Relaxed structures from a DFT study of these cases:
- a Se vacancy with added H near the interface of amorphous HfO2 on monolayer WSe2
- a Se vacancy near the interface of amorphous HfO2 on monolayer WSe2

They can include metastable forms and reference structures, such as a clean host or a free molecule. Learned potentials proposed many of the starting structures, and made any amorphous part.

A periodic cell (H9Hf50O104Se31W16, charge -1), relaxed in r2SCAN+rVV10:
210
Lattice="13.1978 0 0 0 11.4296 0 0 0 20.1295" pbc="T T T"
Se 5.256 0.593 1.349
Se 8.679 0.603 1.42
Se 3.573 3.44 1.541
Se 6.869 3.412 1.503
Se 10.278 3.478 1.503
Se 5.21 6.332 1.525
Se 8.574 6.348 1.486
Se 6.961 9.228 1.491
Se 1.911 0.604 1.558
Se 11.9 0.616 1.592
Se 0.301 3.489 1.557
Se 1.962 6.344 1.603
Se 11.898 6.334 1.573
Se 0.327 9.191 1.596
Se 10.271 9.194 1.557
Se 3.558 9.271 1.589
W 6.953 11.233 3.013
W 5.093 2.306 3.143
W 8.639 2.456 3.107
W 6.91 5.381 3.118
W 5.264 8.294 3.14
W 1.927 2.512 3.224
W 11.862 2.536 3.234
W 3.607 5.342 3.214
W 10.21 5.376 3.182
W 8.584 8.249 3.165
W 11.879 8.232 3.247
W 10.213 11.1 3.213
W 3.656 11.283 3.159
W 0.315 5.372 3.252
W 1.972 8.256 3.259
W 0.327 11.089 3.276
Se 6.874 3.336 4.657
Se 6.893 9.347 4.742
Se 8.481 0.636 4.839
Se 10.168 3.475 4.847
Se 8.526 6.325 4.817
Se 5.29 6.365 4.785
Se 3.691 9.33 4.832
Se 2.037 0.641 4.922
Se 11.845 0.628 4.911
Se 3.604 3.37 4.884
Se 0.295 3.474 4.914
Se 1.985 6.322 4.903
Se 11.835 6.314 4.9
Se 0.325 9.179 4.937
Se 10.193 9.188 4.882
H 5.814 3.826 6.382
H 2.998 5.822 7.033
H 5.907 6.656 7.046
O 5.53 3.559 7.275
H 8.487 7.133 7.286
H 0.422 0.367 7.466
O 3.598 6.131 7.731
O 0.157 10.901 7.728
O 1.03 2.123 7.765
O 11.02 2.533 7.825
O 6.208 6.321 7.909
O 8.423 7.772 8.013
Hf 6.07 1.714 8.138
O 2.848 9.444 8.195
O 4.103 1.017 8.251
O 8.031 1.373 8.47
O 13.147 5.044 8.545
Hf 12.748 3.162 8.599
O 1.077 7.693 8.554
Hf 5.017 4.842 8.859
O 11.974 8.669 8.92
O 10.72 6.414 9.043
O 6.088 11.236 8.991
Hf 2.464 1.924 9.079
Hf 3.029 7.594 9.088
Hf 0.688 9.685 9.102
O 3.248 3.856 9.2
Hf 10.047 8.28 9.313
O 5.103 8.654 9.286
Hf 4.119 10.532 9.285
Hf 9.993 2.048 9.364
Hf 6.856 7.532 9.492
O 8.811 3.762 9.617
Hf 12.769 6.715 9.56
O 5.873 2.941 9.652
O 9.922 11.226 9.719
O 2.155 0.011 9.801
O 8.153 9.223 9.885
Hf 7.877 11.251 9.931
O 11.838 1.333 10.219
O 0.885 2.91 10.232
O 6.556 5.458 10.235
O 4.278 6.287 10.17
O 11.321 3.633 10.334
Hf 9.954 5.202 10.609
O 1.774 6.237 10.607
O 2.304 9.052 10.622
O 8.834 7.046 10.737
O 13.103 10.564 10.923
Hf 7.348 3.352 11.047
Hf 2.339 4.327 11.046
O 8.431 1.474 11.102
O 3.232 2.139 11.123
O 13.18 7.998 11.195
O 10.542 8.989 11.232
Hf 11.218 11.116 11.324
O 11.611 6.065 11.408
O 4.309 10.788 11.358
O 6.434 7.879 11.591
O 7.086 10.523 11.709
Hf 12.653 2.636 11.791
Hf 1.748 10.976 11.845
Hf 5.297 6.107 11.947
O 8.871 4.368 12.133
Hf 1.782 7.73 12.142
Hf 8.492 8.764 12.097
O 6.313 1.908 12.276
O 3.804 4.738 12.331
Hf 4.408 1.301 12.446
O 0.878 4.212 12.398
O 3.872 7.834 12.495
O 0.779 1.226 12.634
O 6.357 4.443 12.553
Hf 5.32 9.404 12.628
O 11.258 1.272 12.661
Hf 11.745 7.654 12.67
O 9.387 10.661 12.889
Hf 7.666 0.531 13.168
O 1.408 9.474 13.161
O 11.769 3.72 13.309
O 2.973 0.169 13.373
O 9.784 8.069 13.536
O 0.47 7.059 13.579
O 5.619 11.318 13.647
O 7.198 8.96 13.727
O 11.973 9.499 13.717
O 8.588 2.267 13.8
O 3.676 2.509 13.969
Hf 7.868 4.24 13.971
Hf 0.02 5.038 14.13
O 8.003 6.243 14.131
O 5.279 6.324 14.081
Hf 10.563 2.399 14.238
O 11.45 6.201 14.165
Hf 4.29 4.37 14.432
Hf 1.859 1.523 14.47
O 2.707 5.619 14.543
O 4.855 9.021 14.638
O 0.637 3.085 14.812
Hf 10.284 9.98 14.8
O 10.465 0.581 15.138
O 6.243 3.867 15.082
Hf 6.669 7.58 15.139
Hf 0.373 9.341 15.124
O 7.687 0.026 15.152
O 9.619 4.266 15.162
Hf 9.769 6.487 15.203
Hf 3.538 7.314 15.239
O 1.18 11.252 15.434
Hf 5.617 10.764 15.607
O 2.201 8.688 15.76
O 10.178 8.317 16.008
O 11.471 2.604 16.107
O 13.155 5.139 16.127
O 11.948 10.178 16.162
O 5.205 7.132 16.424
O 2.261 2.091 16.465
O 4.204 3.995 16.514
O 7.954 6.846 16.488
O 13.122 7.854 16.634
O 6.682 9.381 16.624
O 6.038 1.148 16.714
O 3.981 11.102 16.803
O 8.099 2.869 16.883
Hf 0.215 3.195 16.898
Hf 8.232 0.787 17.041
O 2.955 6.555 17.024
O 9.556 10.648 17.009
Hf 11.391 0.569 17.072
Hf 6.164 3.385 17.083
O 10.204 5.832 17.127
Hf 10.082 3.73 17.284
Hf 1.921 0.13 17.398
O 0.054 1.17 17.586
Hf 12.404 6.151 17.836
Hf 1.711 7.979 17.804
Hf 10.614 8.981 17.89
O 9.94 1.659 17.954
O 6.427 5.128 18.045
Hf 3.17 3.125 18.087
O 11.896 4.114 18.146
Hf 4.7 6.444 18.227
O 1.368 9.92 18.253
O 1.373 3.759 18.369
Hf 8.108 6.404 18.38
Hf 5.02 0.524 18.496
O 7.264 0.035 18.619
Hf 6.971 9.412 18.64
O 5.169 2.609 18.663
O 8.804 8.386 18.655
O 3.058 1.138 18.782
O 0.813 6.593 18.849
O 11.378 7.514 18.847
O 11.519 10.647 18.761
O 8.967 4.554 18.931
O 6.41 7.464 18.918
O 3.586 8.032 18.926
O 3.563 4.971 19.122
O 5.145 10.051 19.093
H 4.066 8.873 19.167
H 12.391 10.55 19.17
H 2.65 5.296 19.263
H 8.484 3.984 19.55

A periodic cell (H9Hf50O104Se31W16, charge -1), relaxed in r2SCAN+rVV10:
210
Lattice="13.1978 0 0 0 11.4296 0 0 0 20.1295" pbc="T T T"
Se 5.284 0.587 1.387
Se 8.682 0.584 1.462
Se 6.883 3.401 1.536
Se 10.28 3.456 1.538
Se 8.584 6.32 1.525
Se 6.984 9.194 1.507
Se 1.935 0.592 1.593
Se 11.919 0.596 1.621
Se 3.604 3.422 1.581
Se 0.321 3.473 1.583
Se 1.987 6.329 1.628
Se 5.24 6.304 1.563
Se 11.912 6.319 1.593
Se 0.349 9.179 1.622
Se 10.287 9.174 1.583
Se 3.591 9.264 1.623
W 6.958 11.173 3.048
W 8.624 2.446 3.146
W 5.141 2.302 3.189
W 3.628 5.325 3.247
W 6.928 5.341 3.172
W 10.23 5.36 3.211
W 8.6 8.229 3.196
W 5.302 8.273 3.169
W 10.233 11.079 3.24
W 3.684 11.288 3.196
W 1.949 2.502 3.257
W 11.879 2.517 3.259
W 0.33 5.359 3.273
W 1.996 8.245 3.282
W 11.899 8.213 3.272
W 0.346 11.073 3.308
Se 6.893 3.312 4.756
Se 5.308 6.345 4.817
Se 6.915 9.309 4.792
Se 8.492 0.609 4.856
Se 11.858 0.613 4.937
Se 3.635 3.359 4.919
Se 0.31 3.465 4.939
Se 10.179 3.454 4.869
Se 1.999 6.311 4.921
Se 8.55 6.305 4.853
Se 11.854 6.299 4.926
Se 10.215 9.169 4.909
Se 3.72 9.316 4.854
Se 2.056 0.635 4.956
Se 0.347 9.16 4.961
H 3.035 5.861 6.934
H 3.611 0.862 7.009
H 5.925 6.688 7.016
O 5.502 3.52 7.272
H 8.516 7.132 7.268
H 0.404 0.372 7.465
O 3.56 6.087 7.722
O 0.181 10.887 7.702
O 0.983 2.093 7.777
O 10.982 2.572 7.814
O 3.99 0.989 7.905
O 6.177 6.375 7.903
Hf 6.117 1.835 8.041
O 8.442 7.768 7.998
O 2.882 9.373 8.165
O 8.036 1.388 8.423
O 1.056 7.688 8.526
Hf 12.71 3.165 8.598
O 13.127 5.046 8.554
Hf 5.039 4.767 8.723
O 11.971 8.694 8.913
O 10.717 6.432 9.049
O 5.949 11.364 9.046
Hf 2.395 1.932 9.111
Hf 2.985 7.513 9.088
Hf 0.698 9.679 9.086
O 3.26 3.776 9.176
Hf 10.051 8.303 9.298
Hf 4.115 10.404 9.337
Hf 9.974 2.065 9.357
O 5.072 8.574 9.384
Hf 6.906 7.497 9.49
O 8.798 3.782 9.616
Hf 12.76 6.721 9.567
O 5.878 2.906 9.681
O 9.893 11.283 9.725
O 2.205 11.406 9.738
O 8.14 9.258 9.852
Hf 7.817 11.281 9.904
O 11.876 1.368 10.15
O 0.919 2.951 10.217
O 6.514 5.503 10.185
O 4.087 6.071 10.22
O 11.319 3.65 10.337
Hf 9.954 5.211 10.617
O 1.657 6.281 10.588
O 2.319 9.051 10.583
O 8.818 7.066 10.712
O 13.141 10.612 10.887
Hf 7.333 3.358 11.043
Hf 2.401 4.438 10.979
O 8.383 1.485 11.075
O 3.239 1.999 11.097
O 13.155 8.052 11.194
O 10.53 9.023 11.215
Hf 11.246 11.153 11.272
O 11.61 6.085 11.408
O 4.261 10.733 11.402
O 6.433 7.858 11.601
O 7.068 10.533 11.695
Hf 12.697 2.678 11.78
Hf 1.795 11.025 11.825
Hf 5.259 6.09 11.91
O 8.892 4.363 12.137
Hf 1.756 7.789 12.14
Hf 8.488 8.79 12.084
O 6.317 1.943 12.336
O 0.923 4.255 12.36
O 3.806 4.667 12.367
Hf 4.421 1.294 12.482
O 6.384 4.483 12.519
O 3.853 7.812 12.473
O 0.795 1.251 12.625
O 11.255 1.312 12.589
Hf 5.316 9.375 12.632
Hf 11.737 7.674 12.672
O 9.372 10.67 12.895
O 1.413 9.525 13.132
Hf 7.662 0.532 13.173
O 11.823 3.732 13.311
O 2.976 0.172 13.403
O 9.778 8.064 13.51
O 0.475 7.116 13.594
O 5.62 11.3 13.645
O 7.204 8.958 13.728
O 11.972 9.505 13.727
O 8.613 2.256 13.798
O 3.683 2.493 13.995
Hf 7.862 4.223 13.965
Hf 0.08 5.063 14.126
O 8 6.225 14.133
O 5.251 6.307 14.069
Hf 10.591 2.412 14.211
O 11.473 6.209 14.162
Hf 4.26 4.37 14.445
Hf 1.861 1.52 14.486
O 2.659 5.616 14.542
O 4.851 9.003 14.632
O 0.673 3.11 14.81
Hf 10.272 9.989 14.792
O 10.564 0.577 15.077
O 6.223 3.854 15.062
O 9.628 4.263 15.143
Hf 6.663 7.559 15.122
Hf 0.366 9.335 15.129
O 7.684 0.039 15.152
Hf 9.777 6.482 15.185
Hf 3.525 7.304 15.238
O 1.166 11.252 15.446
Hf 5.609 10.757 15.612
O 2.204 8.691 15.751
O 10.173 8.314 15.99
O 11.483 2.614 16.091
O 13.167 5.147 16.125
O 11.95 10.152 16.192
O 5.202 7.118 16.415
O 2.264 2.089 16.478
O 4.194 4.005 16.531
O 7.952 6.848 16.479
O 13.137 7.845 16.628
O 6.668 9.38 16.629
O 6.033 1.14 16.719
O 3.979 11.098 16.81
O 8.092 2.874 16.868
Hf 0.221 3.207 16.896
O 9.559 10.664 16.936
Hf 11.402 0.576 17.042
Hf 8.223 0.79 17.047
O 2.954 6.55 17.025
Hf 6.156 3.381 17.073
O 10.206 5.833 17.11
Hf 10.084 3.732 17.264
Hf 1.915 0.129 17.41
O 0.052 1.176 17.591
Hf 12.405 6.156 17.83
Hf 1.714 7.976 17.809
O 9.94 1.661 17.92
Hf 10.612 8.993 17.87
O 6.434 5.123 18.033
Hf 3.169 3.123 18.104
O 11.895 4.118 18.135
Hf 4.704 6.432 18.222
O 1.381 9.913 18.259
O 1.373 3.764 18.374
Hf 8.112 6.405 18.367
Hf 5.017 0.521 18.505
O 7.273 0.025 18.623
O 8.801 8.395 18.636
Hf 6.961 9.404 18.646
O 5.174 2.606 18.663
O 3.058 1.135 18.794
O 11.378 7.53 18.827
O 11.447 10.681 18.761
O 8.981 4.559 18.921
O 0.806 6.598 18.854
O 6.411 7.453 18.917
O 3.591 8.016 18.931
O 3.573 4.965 19.14
O 5.144 10.053 19.11
H 4.06 8.856 19.19
H 2.666 5.295 19.303
H 12.266 10.626 19.272
H 8.512 3.992 19.553

A periodic cell (H9Hf50O104Se31W16, charge +1), relaxed in HSE06+D3(BJ):
210
Lattice="13.1978 0 0 0 11.4296 0 0 0 20.1295" pbc="T T T"
Se 5.249 0.627 1.456
Se 8.58 0.579 1.53
Se 6.887 3.464 1.51
Se 1.954 0.573 1.588
Se 11.88 0.594 1.604
Se 3.61 3.44 1.569
Se 0.324 3.453 1.587
Se 10.254 3.451 1.559
Se 1.963 6.329 1.608
Se 5.228 6.332 1.567
Se 8.577 6.349 1.561
Se 11.888 6.317 1.587
Se 0.32 9.175 1.609
Se 3.567 9.234 1.578
Se 6.955 9.223 1.551
Se 10.242 9.188 1.594
W 6.858 11.147 3.148
W 1.991 2.479 3.235
W 5.269 2.452 3.156
W 8.547 2.496 3.161
W 11.869 2.499 3.246
W 3.609 5.344 3.23
W 0.317 5.361 3.246
W 6.91 5.366 3.179
W 10.221 5.363 3.209
W 5.261 8.293 3.174
W 8.569 8.254 3.225
W 3.68 11.134 3.191
W 10.208 11.088 3.247
W 1.978 8.242 3.263
W 11.871 8.214 3.254
W 0.324 11.072 3.277
H 5.293 0.644 4.096
Se 8.488 0.633 4.847
Se 6.91 3.424 4.798
Se 8.55 6.312 4.84
Se 5.27 6.359 4.802
Se 6.88 9.26 4.834
Se 2.038 0.597 4.895
Se 11.856 0.61 4.916
Se 3.658 3.395 4.864
Se 0.33 3.451 4.889
Se 10.178 3.453 4.855
Se 1.969 6.309 4.889
Se 11.854 6.298 4.9
Se 0.32 9.164 4.926
Se 3.668 9.248 4.871
Se 10.211 9.181 4.902
H 5.771 6.74 7.052
O 5.476 3.456 7.274
H 2.772 5.677 7.281
H 8.514 7.027 7.336
H 0.397 0.378 7.54
O 3.53 6.114 7.682
O 0.175 10.873 7.671
O 0.97 2.117 7.762
O 11.013 2.524 7.824
O 6.119 6.368 7.869
O 8.425 7.731 7.985
Hf 5.982 1.789 8.18
O 2.854 9.41 8.175
O 4.051 0.996 8.258
O 7.985 1.388 8.466
O 13.125 5.079 8.46
O 1.068 7.703 8.545
Hf 12.719 3.208 8.614
Hf 5.003 4.762 8.721
O 11.96 8.656 8.904
O 6.051 11.183 8.947
O 10.706 6.41 9.026
Hf 2.418 1.921 9.078
O 3.188 3.83 9.132
Hf 3.015 7.561 9.116
Hf 0.67 9.678 9.098
Hf 10.032 8.27 9.311
O 5.025 8.559 9.324
Hf 4.096 10.511 9.275
Hf 9.959 2.044 9.354
Hf 6.848 7.513 9.473
O 8.797 3.762 9.613
Hf 12.764 6.717 9.556
O 5.819 2.966 9.741
O 9.893 11.243 9.715
O 8.138 9.215 9.836
O 2.126 11.423 9.791
Hf 7.84 11.243 9.879
O 0.86 2.946 10.226
O 6.501 5.529 10.159
O 4.092 6.074 10.207
O 11.761 1.36 10.293
O 11.33 3.666 10.313
Hf 9.95 5.207 10.593
O 1.653 6.256 10.608
O 2.274 9.058 10.608
O 8.821 7.053 10.718
O 13.075 10.602 10.908
Hf 7.344 3.337 11.043
Hf 2.379 4.376 11.008
O 8.4 1.463 11.093
O 3.203 2.138 11.106
O 13.141 8.043 11.192
O 10.509 9.001 11.215
O 4.308 10.785 11.338
Hf 11.181 11.124 11.347
O 11.593 6.094 11.387
O 6.406 7.868 11.562
O 7.099 10.512 11.682
Hf 12.657 2.653 11.812
Hf 1.711 11.011 11.823
Hf 5.249 6.088 11.889
O 8.878 4.365 12.114
Hf 1.735 7.754 12.123
Hf 8.473 8.763 12.068
O 6.304 1.919 12.291
Hf 4.399 1.305 12.416
O 0.895 4.234 12.39
O 3.787 4.702 12.382
O 3.839 7.824 12.447
O 6.367 4.468 12.512
Hf 5.294 9.383 12.589
O 0.776 1.254 12.652
Hf 11.72 7.667 12.658
O 11.285 1.241 12.756
O 9.392 10.677 12.884
Hf 7.655 0.537 13.12
O 1.381 9.509 13.16
O 2.959 0.19 13.338
O 11.791 3.711 13.338
O 9.763 8.075 13.512
O 0.462 7.073 13.576
O 5.614 11.308 13.602
O 7.157 8.944 13.687
O 11.94 9.525 13.678
O 8.578 2.269 13.78
Hf 7.875 4.247 13.933
O 3.702 2.493 13.977
Hf 0.033 5.046 14.129
O 8.011 6.241 14.101
O 11.453 6.208 14.147
O 5.256 6.325 14.05
Hf 10.547 2.403 14.257
Hf 4.307 4.372 14.422
Hf 1.89 1.554 14.456
O 2.728 5.609 14.608
O 4.817 9.013 14.614
O 0.693 3.133 14.847
Hf 10.267 10.036 14.777
O 6.264 3.889 15.071
O 9.623 4.267 15.145
Hf 6.654 7.551 15.072
Hf 0.367 9.429 15.061
O 7.7 11.371 15.104
Hf 9.772 6.508 15.164
O 10.223 0.658 15.309
Hf 3.521 7.307 15.258
O 1.248 11.259 15.44
Hf 5.643 10.752 15.539
O 2.072 8.601 15.782
O 10.199 8.359 15.944
O 11.953 10.331 16.025
O 11.512 2.6 16.111
O 13.155 5.194 16.154
O 7.969 6.88 16.432
O 5.214 7.111 16.401
O 2.304 2.087 16.474
O 4.252 3.983 16.526
O 6.091 1.147 16.634
O 6.685 9.359 16.567
O 12.916 8.026 16.841
O 4.036 11.089 16.8
Hf 8.327 0.781 16.925
O 8.15 2.862 16.879
Hf 0.249 3.232 16.906
Hf 11.412 0.582 17.144
Hf 6.214 3.394 17.06
O 10.196 5.843 17.107
O 2.978 6.613 17.087
O 9.63 10.609 17.172
Hf 10.11 3.728 17.271
Hf 1.96 0.166 17.404
O 0.1 1.198 17.597
Hf 1.7 8.023 17.838
Hf 10.81 8.918 17.805
Hf 12.395 6.147 17.903
O 9.98 1.69 17.999
O 6.474 5.142 18.033
Hf 3.232 3.12 18.073
O 11.915 4.118 18.168
Hf 4.757 6.482 18.219
Hf 8.186 6.432 18.301
O 1.411 9.967 18.317
Hf 5.104 0.502 18.399
O 1.441 3.768 18.372
O 7.324 0.043 18.523
Hf 7.092 9.423 18.51
O 5.246 2.576 18.649
O 8.878 8.373 18.615
O 11.768 10.548 18.709
O 3.137 1.135 18.784
O 9.012 4.577 18.942
O 0.818 6.633 18.887
O 11.291 7.422 18.942
O 6.478 7.492 18.912
H 12.716 10.414 18.878
O 3.631 8.081 18.953
O 3.645 4.975 19.142
H 4.144 8.911 19.138
O 5.284 10.086 19.149
H 2.724 5.287 19.208
H 8.454 3.984 19.45

A periodic cell (H9Hf50O104Se31W16, charge +1), relaxed in HSE06+D3(BJ):
210
Lattice="13.1978 0 0 0 11.4296 0 0 0 20.1295" pbc="T T T"
Se 5.232 0.629 1.395
Se 8.562 0.587 1.504
Se 3.582 3.444 1.54
Se 6.873 3.469 1.475
Se 10.24 3.463 1.532
Se 5.214 6.348 1.525
Se 8.56 6.361 1.533
Se 6.94 9.241 1.529
Se 1.933 0.572 1.556
Se 11.858 0.603 1.581
Se 0.288 3.467 1.55
Se 1.937 6.347 1.58
Se 11.87 6.325 1.573
Se 0.297 9.181 1.587
Se 10.229 9.197 1.574
Se 3.546 9.251 1.561
W 5.259 2.414 3.095
W 8.54 2.506 3.127
W 6.886 5.379 3.141
W 5.243 8.295 3.141
W 3.696 11.168 3.15
W 6.808 11.179 3.106
W 1.936 2.481 3.189
W 11.847 2.511 3.22
W 0.303 5.365 3.224
W 3.597 5.377 3.183
W 10.199 5.369 3.187
W 11.853 8.225 3.235
W 1.954 8.254 3.239
W 8.555 8.264 3.196
W 0.304 11.076 3.248
W 10.188 11.094 3.222
Se 6.888 3.407 4.744
Se 8.444 0.643 4.81
Se 3.622 3.394 4.754
Se 10.158 3.459 4.83
Se 8.522 6.323 4.812
Se 5.257 6.371 4.775
Se 3.665 9.281 4.832
Se 6.85 9.293 4.793
Se 2.039 0.605 4.852
Se 11.835 0.617 4.889
Se 0.303 3.455 4.864
Se 1.962 6.319 4.863
Se 11.835 6.304 4.875
Se 0.303 9.176 4.904
Se 10.187 9.191 4.88
H 4.744 3.468 6.492
H 5.862 6.624 7.059
H 2.861 5.736 7.179
O 5.339 3.455 7.257
H 8.485 7.065 7.329
H 0.406 0.373 7.524
O 3.569 6.113 7.712
O 0.159 10.888 7.716
O 1.02 2.148 7.774
O 11.041 2.5 7.847
O 6.181 6.288 7.905
O 8.404 7.747 8.004
Hf 6.039 1.69 8.166
O 2.833 9.437 8.192
O 4.069 1 8.264
O 8.012 1.345 8.455
O 13.133 5.074 8.496
Hf 12.741 3.203 8.619
O 1.067 7.695 8.565
Hf 4.993 4.826 8.869
O 11.956 8.653 8.918
O 10.699 6.412 9.029
O 6.058 11.238 9.008
Hf 2.439 1.924 9.104
Hf 3.019 7.592 9.095
Hf 0.664 9.677 9.115
O 3.213 3.859 9.223
Hf 10.022 8.273 9.318
O 5.072 8.634 9.268
Hf 4.089 10.519 9.297
Hf 9.986 2.031 9.377
Hf 6.832 7.52 9.492
O 5.907 2.977 9.623
O 8.812 3.741 9.62
Hf 12.747 6.72 9.558
O 9.909 11.204 9.74
O 2.135 0.007 9.819
O 8.127 9.208 9.861
Hf 7.873 11.237 9.923
O 0.85 2.902 10.249
O 6.535 5.461 10.24
O 4.259 6.264 10.165
O 11.75 1.329 10.339
O 11.331 3.644 10.324
Hf 9.949 5.199 10.59
O 1.76 6.229 10.628
O 2.295 9.051 10.62
O 8.817 7.045 10.724
O 13.079 10.575 10.931
O 8.431 1.464 11.093
O 3.216 2.145 11.131
Hf 7.351 3.347 11.059
Hf 2.319 4.316 11.081
O 13.168 8.004 11.192
O 10.515 8.978 11.231
O 11.591 6.083 11.387
O 4.312 10.779 11.36
Hf 11.184 11.089 11.386
O 6.412 7.876 11.572
O 7.107 10.51 11.708
Hf 12.627 2.614 11.836
Hf 5.281 6.102 11.947
Hf 1.713 10.986 11.853
O 8.854 4.385 12.114
Hf 1.764 7.727 12.135
Hf 8.479 8.746 12.093
O 6.303 1.889 12.237
O 3.791 4.745 12.349
Hf 4.401 1.289 12.438
O 0.852 4.197 12.422
O 3.857 7.83 12.493
O 6.338 4.428 12.567
Hf 5.306 9.39 12.626
O 0.777 1.234 12.662
Hf 11.735 7.65 12.667
O 11.29 1.207 12.802
O 9.393 10.669 12.897
Hf 7.658 0.532 13.145
O 1.386 9.478 13.174
O 11.748 3.696 13.339
O 2.959 0.179 13.362
O 9.776 8.074 13.531
O 0.468 7.019 13.556
O 5.618 11.317 13.63
O 7.168 8.941 13.704
O 11.953 9.511 13.685
O 8.568 2.276 13.772
O 3.696 2.505 13.969
Hf 7.882 4.258 13.959
Hf 13.188 5.027 14.146
O 5.287 6.334 14.074
O 8.016 6.253 14.123
O 11.442 6.202 14.155
Hf 10.533 2.388 14.288
Hf 4.338 4.364 14.433
Hf 1.883 1.55 14.475
O 2.769 5.599 14.606
O 4.837 9.022 14.644
O 0.657 3.107 14.85
Hf 10.284 10.028 14.79
O 6.286 3.895 15.104
Hf 6.669 7.571 15.121
Hf 0.371 9.421 15.094
O 7.689 11.387 15.124
O 9.621 4.263 15.163
Hf 9.772 6.51 15.195
O 10.2 0.647 15.335
Hf 3.538 7.304 15.266
O 1.245 11.258 15.454
Hf 5.641 10.761 15.579
O 2.099 8.609 15.775
O 10.196 8.364 15.969
O 11.948 10.339 16.029
O 11.498 2.591 16.13
O 13.151 5.179 16.155
O 5.221 7.113 16.422
O 2.294 2.093 16.478
O 4.258 3.966 16.52
O 7.979 6.87 16.466
O 6.699 9.367 16.593
O 6.089 1.153 16.669
O 12.954 8.014 16.799
O 4.029 11.102 16.817
O 8.15 2.86 16.896
Hf 0.242 3.219 16.921
Hf 8.318 0.783 16.96
Hf 6.217 3.398 17.092
O 10.216 5.838 17.114
O 2.98 6.605 17.082
Hf 11.404 0.576 17.172
O 9.616 10.615 17.214
Hf 10.109 3.728 17.297
Hf 1.96 0.168 17.419
O 0.092 1.195 17.61
Hf 1.705 8.02 17.83
Hf 10.76 8.923 17.848
Hf 12.398 6.148 17.896
O 9.977 1.691 18.024
Hf 3.227 3.128 18.083
O 6.463 5.148 18.058
O 11.919 4.118 18.177
Hf 4.745 6.49 18.242
Hf 8.162 6.43 18.348
O 1.397 9.964 18.303
Hf 5.096 0.514 18.44
O 1.434 3.772 18.373
O 7.311 0.05 18.558
O 8.868 8.372 18.645
Hf 7.079 9.434 18.557
O 5.233 2.593 18.668
O 11.768 10.536 18.716
O 3.126 1.147 18.791
O 9.006 4.579 18.949
O 0.82 6.631 18.873
O 11.304 7.425 18.937
O 6.469 7.497 18.925
O 3.619 8.09 18.942
H 12.716 10.393 18.885
O 3.628 4.982 19.134
H 4.131 8.921 19.136
O 5.258 10.075 19.131
H 2.708 5.292 19.212
H 8.484 3.99 19.502
